Relaxed structures: Fm-3m Ar(100) on Cmc21 SrBi2Ta2O9(100)

5 cells of Ar(100) on 2 of SrBi2Ta2O9(100), with [031] along [01-1]; the film is strained by −4.4% and −4.7% in the plane and +7.8% along its normal. The learned potential PET-MAD placed the film on the substrate, for up to three pairs of terminations. DFT then relaxed up to 6 Å on each side of the interface, with the rest of the substrate held and the rest of the film rigid, and the same atoms of each slab alone.

The interface (Ar35Bi16O72Sr8Ta16), relaxed in r2SCAN+rVV10:
147
Lattice="5.518 5.5331 0 -5.518 5.5331 0 0 0 60.48" pbc="T T F"
O -1.363 5.213 7.503
O 4.155 5.213 7.503
O -4.125 5.875 7.503
O 1.393 5.875 7.503
Bi -0.221 0.95 8.612
Bi -2.981 4.596 8.6
Bi 2.537 4.596 8.6
Bi -0.221 6.483 8.612
O 0.115 4.758 9.913
O -2.646 6.312 9.913
O 2.872 6.312 9.913
O 0.115 10.291 9.913
O -1.224 2.709 11.652
O 1.533 2.82 11.658
Ta 0.074 4.178 11.713
Ta -2.684 6.886 11.714
Ta 2.834 6.886 11.714
O -1.224 8.242 11.652
O 1.533 8.353 11.658
Ta 0.074 9.712 11.713
O -1.313 5.49 12.174
O 4.205 5.49 12.174
O -4.073 5.575 12.173
O 1.445 5.575 12.173
Sr 0.033 1.392 13.79
O 0.132 3.922 13.79
Sr -2.725 4.141 13.79
Sr 2.792 4.141 13.79
Sr 0.034 6.925 13.79
O -2.627 7.144 13.79
O 2.891 7.144 13.79
O 0.132 9.455 13.79
O -1.349 5.449 15.503
O 4.169 5.449 15.503
O -4.108 5.617 15.503
O 1.41 5.617 15.503
O -1.154 2.648 15.891
O 1.605 2.885 15.891
Ta 0.073 4.16 15.892
Ta -2.685 6.906 15.892
Ta 2.832 6.906 15.892
O -1.154 8.182 15.891
O 1.605 8.418 15.891
Ta 0.073 9.693 15.892
O 0.152 4.501 17.74
O -2.607 6.566 17.74
O 2.911 6.565 17.74
O 0.152 10.034 17.74
Bi -0.213 1.216 18.735
Bi -2.972 4.317 18.735
Bi 2.546 4.317 18.735
Bi -0.213 6.749 18.735
O -1.463 2.712 19.946
O 1.296 2.821 19.946
O -1.463 8.245 19.946
O 1.296 8.354 19.946
O -1.463 5.478 20.011
O 4.055 5.479 20.011
O -4.222 5.588 20.011
O 1.296 5.588 20.011
Bi -0.213 3.983 21.223
Bi -2.972 7.083 21.223
Bi 2.546 7.083 21.223
Bi -0.213 9.516 21.223
O 0.152 1.734 22.218
O -2.607 3.799 22.218
O 2.911 3.799 22.218
O 0.152 7.267 22.218
Ta 0.074 1.393 24.066
Ta -2.685 4.14 24.066
Ta 2.833 4.14 24.066
O -1.154 5.415 24.067
O 4.364 5.415 24.067
O -3.913 5.651 24.067
O 1.605 5.651 24.067
Ta 0.073 6.926 24.066
O -1.349 2.682 24.455
O 1.41 2.851 24.455
O -1.349 8.215 24.455
O 1.41 8.384 24.455
O 0.132 1.156 26.168
Sr 0.033 4.158 26.168
O -2.627 4.377 26.168
O 2.891 4.378 26.168
O 0.132 6.689 26.168
Sr -2.725 6.908 26.168
Sr 2.792 6.908 26.168
Sr 0.034 9.691 26.168
O -1.32 2.726 27.789
O 1.45 2.81 27.786
O -1.308 8.255 27.787
O 1.44 8.341 27.794
Ta 0.077 1.423 28.247
Ta -2.693 4.122 28.247
Ta 2.846 4.119 28.248
Ta 0.075 6.935 28.245
O -1.232 5.474 28.308
O 4.29 5.489 28.313
O -3.991 5.589 28.317
O 1.53 5.578 28.306
O 0.116 2.043 30.036
O 2.91 3.545 30.044
O -2.66 3.547 30.053
O 0.124 7.471 30.054
Bi -0.221 3.806 31.322
Bi 2.661 7.282 31.313
Bi -3.012 7.404 31.396
Bi -0.138 9.156 31.412
O -1.319 2.513 32.434
O 1.407 3.236 32.428
O -1.382 7.978 32.499
O 1.412 8.367 32.486
Ar -4.544 5.632 34.175
Ar 2.887 5.856 34.459
Ar -1.042 4.509 35.2
Ar 0.305 7.965 35.73
Ar 2.314 2.776 35.824
Ar -0.529 1.278 37.369
Ar -2.737 5.811 38.472
Ar 0.66 4.574 38.614
Ar 1.998 7.894 38.843
Ar -1.351 9.142 38.809
Ar 1.925 2.423 41.448
Ar -1.386 3.53 41.448
Ar 3.028 5.743 41.448
Ar -0.283 6.85 41.448
Ar 0.821 10.17 41.448
Ar -0.283 1.317 44.238
Ar 0.821 4.636 44.238
Ar -2.49 5.743 44.238
Ar 1.925 7.956 44.238
Ar -1.386 9.063 44.238
Ar 1.925 2.423 47.027
Ar -1.386 3.53 47.027
Ar 3.028 5.743 47.027
Ar -0.283 6.85 47.027
Ar 0.821 10.17 47.027
Ar -0.291 1.312 49.91
Ar 0.812 4.632 49.91
Ar -2.498 5.739 49.91
Ar 1.916 7.952 49.91
Ar -1.395 9.058 49.91
Ar 1.904 2.417 52.761
Ar -1.407 3.523 52.761
Ar 3.007 5.737 52.761
Ar -0.303 6.843 52.761
Ar 0.8 10.163 52.761

The strained slab of Fm-3m Ar(100) alone (Ar35), relaxed in r2SCAN+rVV10:
35
Lattice="5.518 5.5331 0 -5.518 5.5331 0 0 0 32" pbc="T T F"
Ar -1.777 2.328 6.619
Ar -3.864 6.821 7.096
Ar -0.588 5.54 7.749
Ar 2.835 4.607 7.986
Ar 0.706 8.944 8.165
Ar -0.483 1.376 10.011
Ar -2.687 5.883 10.699
Ar 0.67 4.618 11.054
Ar -1.397 9.134 11.244
Ar 1.981 7.973 11.362
Ar 1.979 2.454 14.067
Ar -1.332 3.561 14.067
Ar -4.643 4.668 14.067
Ar 3.083 5.774 14.067
Ar -0.228 6.881 14.067
Ar -0.228 1.348 16.857
Ar 0.875 4.668 16.857
Ar -2.436 5.774 16.857
Ar 1.979 7.988 16.857
Ar -1.332 9.094 16.857
Ar 1.979 2.454 19.647
Ar -1.332 3.561 19.647
Ar -4.643 4.668 19.647
Ar 3.083 5.774 19.647
Ar -0.228 6.881 19.647
Ar -0.237 1.343 22.53
Ar 0.867 4.663 22.53
Ar -2.444 5.77 22.53
Ar 1.97 7.983 22.53
Ar -1.341 9.09 22.53
Ar 1.958 2.448 25.381
Ar -1.353 3.555 25.381
Ar 3.062 5.768 25.381
Ar -0.249 6.875 25.381
Ar 0.854 10.194 25.381
